Relaxed crystal structures

TlYS2 (R-3m), relaxed in HSEsol:
{"group": "R-3m", "cell": {"a": 3.974, "c": 22.175}, "sites": [["Tl", "3a", 0, 0, 0], ["Y", "3b", 0, 0, 0.5], ["S", "6c", 0, 0, 0.2333]]}

TlInS2 (I4/mcm), relaxed in HSEsol:
{"group": "I4/mcm", "cell": {"a": 7.763, "c": 6.617}, "sites": [["Tl", "4a", 0, 0, 0.25], ["In", "4b", 0, 0.5, 0.25], ["S", "8h", 0.1676, 0.6676, 0]]}

TlCu4S3 (P4/mmm), relaxed in HSEsol:
{"group": "P4/mmm", "cell": {"a": 3.801, "c": 9.396}, "sites": [["Tl", "1a", 0, 0, 0], ["S", "1b", 0, 0, 0.5], ["S", "2h", 0.5, 0.5, 0.2065], ["Cu", "4i", 0, 0.5, 0.3419]]}

TlAu3S2 (P-3m1), relaxed in HSEsol:
{"group": "P-3m1", "cell": {"a": 5.999, "c": 4.853}, "sites": [["Tl", "1a", 0, 0, 0], ["Au", "3f", 0.5, 0, 0.5], ["S", "2d", "1/3", "2/3", 0.1814]]}

TlCu3S2 (P-3m1), relaxed in HSEsol:
{"group": "P-3m1", "cell": {"a": 5.247, "c": 5.745}, "sites": [["Tl", "1a", 0, 0, 0], ["Cu", "3f", 0.5, 0, 0.5], ["S", "2d", "1/3", "2/3", 0.2335]]}

TlInS2 (I-4m2), relaxed in HSEsol:
{"group": "I-4m2", "cell": {"a": 3.828, "c": 13.815}, "sites": [["Tl", "2a", 0, 0, 0], ["In", "2c", 0, 0.5, 0.25], ["S", "4e", 0, 0, 0.3619]]}

TlAuS2 (P4/mbm), relaxed in HSEsol:
{"group": "P4/mbm", "cell": {"a": 7.491, "c": 3.459}, "sites": [["Tl", "2a", 0, 0, 0], ["Au", "2d", 0, 0.5, 0], ["S", "4h", 0.1485, 0.6485, 0.5]]}

TlAuS2 (P4/mbm), relaxed in r2SCAN:
{"group": "P4/mbm", "cell": {"a": 7.586, "c": 3.502}, "sites": [["Tl", "2a", 0, 0, 0], ["Au", "2d", 0, 0.5, 0], ["S", "4h", 0.1482, 0.6482, 0.5]]}

TlAuS2 (Pmmm), relaxed in HSEsol:
{"group": "Pmmm", "cell": {"a": 4.281, "b": 6.705, "c": 3.472}, "sites": [["Au", "1a", 0, 0, 0], ["Tl", "1f", 0.5, 0.5, 0], ["S", "2n", 0, 0.2331, 0.5]]}

TlAg3S2 (P-3m1), relaxed in HSEsol:
{"group": "P-3m1", "cell": {"a": 5.835, "c": 5.097}, "sites": [["Tl", "1a", 0, 0, 0], ["Ag", "3f", 0.5, 0, 0.5], ["S", "2d", "1/3", "2/3", 0.1756]]}

TlGaS2 (I-4m2), relaxed in HSEsol:
{"group": "I-4m2", "cell": {"a": 3.645, "c": 13.547}, "sites": [["Tl", "2a", 0, 0, 0], ["Ga", "2c", 0, 0.5, 0.25], ["S", "4e", 0, 0, 0.3521]]}

Tl3TaS4 (I-43m), relaxed in HSEsol:
{"group": "I-43m", "cell": {"a": 7.63}, "sites": [["Ta", "2a", 0, 0, 0], ["Tl", "6b", 0, 0.5, 0.5], ["S", "8c", 0.1713, 0.1713, 0.1713]]}

CsTlY2S4 (P2/m), relaxed in HSEsol:
{"group": "P2/m", "cell": {"a": 6.944, "b": 4.01, "c": 8.038, "beta": 106.79}, "sites": [["Tl", "1a", 0, 0, 0], ["Cs", "1e", 0.5, 0.5, 0], ["Y", "1f", 0, 0.5, 0.5], ["Y", "1g", 0.5, 0, 0.5], ["S", "2m", 0.7731, 0, 0.3122], ["S", "2n", 0.266, 0.5, 0.3072]]}

TlInS2 (P63/mmc), relaxed in HSEsol:
{"group": "P6_3/mmc", "cell": {"a": 3.816, "c": 14.734}, "sites": [["In", "2a", 0, 0, 0], ["Tl", "2d", "1/3", "2/3", 0.75], ["S", "4f", "1/3", "2/3", 0.0967]]}
